Relaxed point defects in BaZnBiAs (I4/mmm)

Each is one defect in a periodic cell, named by the atoms that it adds and removes. Nearby atoms may have rearranged, and its site needn't be the most stable one. Unless it was free, the lattice is the bulk crystal's, which may come from another functional.

One interstitial N atom (As16Ba16Bi16NZn16), relaxed in r2SCAN+rVV10 with the lattice free:
65
Lattice="-0.0258 8.8637 0.0222 -8.8379 -8.838 0.0009 -17.7334 -17.6213 23.1093" pbc="T T T"
Bi -4.253 -2.25 0.013
Bi -6.616 -0.158 0.023
Bi -2.189 0.101 0.011
Bi -4.542 2.203 0.021
Ba -8.784 -4.482 2.875
Ba -4.377 -0.05 2.976
Ba -8.845 -0.025 2.98
Ba -4.402 4.416 2.979
As -10.769 -2.498 4.191
As -11.059 -6.626 4.407
As -6.641 -2.208 4.407
As -6.65 2.222 4.446
N -11.935 -10.167 4.917
Zn -10.991 -4.464 5.733
Zn -8.804 -2.275 5.733
Zn -8.87 -6.625 5.821
Zn -6.643 -4.396 5.821
Zn -11.231 -8.654 5.902
Zn -13.303 -6.6 5.873
Zn -4.611 -2.035 5.899
Zn -6.665 0.036 5.872
As -13.198 -13.16 7.103
As -8.943 -8.906 7.103
As -8.823 -4.445 7.264
As -13.445 -8.659 7.439
Ba -11.107 -10.997 8.606
Ba -11.108 -6.552 8.722
Ba -6.7 -6.566 8.732
Ba -6.715 -2.158 8.722
Bi -17.732 -15.551 11.64
Bi -15.662 -13.198 11.642
Bi -13.307 -11.13 11.588
Bi -15.407 -8.78 11.646
Bi -11.246 -8.786 11.59
Bi -13.335 -6.429 11.645
Bi -10.987 -4.353 11.606
Bi -8.924 -2.008 11.607
Ba -19.933 -19.847 14.498
Ba -19.946 -15.416 14.522
Ba -15.513 -15.429 14.525
Ba -15.526 -10.996 14.523
As -17.722 -17.644 15.972
As -17.735 -13.208 15.987
As -13.298 -13.22 15.972
As -13.311 -8.792 15.98
Zn -22.137 -19.846 17.359
Zn -19.935 -17.64 17.358
Zn -22.152 -15.418 17.369
Zn -17.724 -15.432 17.357
Zn -19.946 -13.205 17.369
Zn -15.511 -13.215 17.357
Zn -17.739 -10.994 17.369
Zn -15.522 -8.792 17.368
As -19.936 -15.428 18.745
As -15.514 -11.006 18.744
As -15.527 -6.576 18.75
As -19.949 -10.993 18.76
Ba -22.141 -17.638 20.215
Ba -22.152 -13.208 20.211
Ba -17.721 -13.221 20.189
Ba -17.734 -8.79 20.209
Bi -26.408 -24.295 23.088
Bi -24.337 -21.936 23.09
Bi -19.929 -13.36 23.102
Bi -17.855 -11.002 23.101
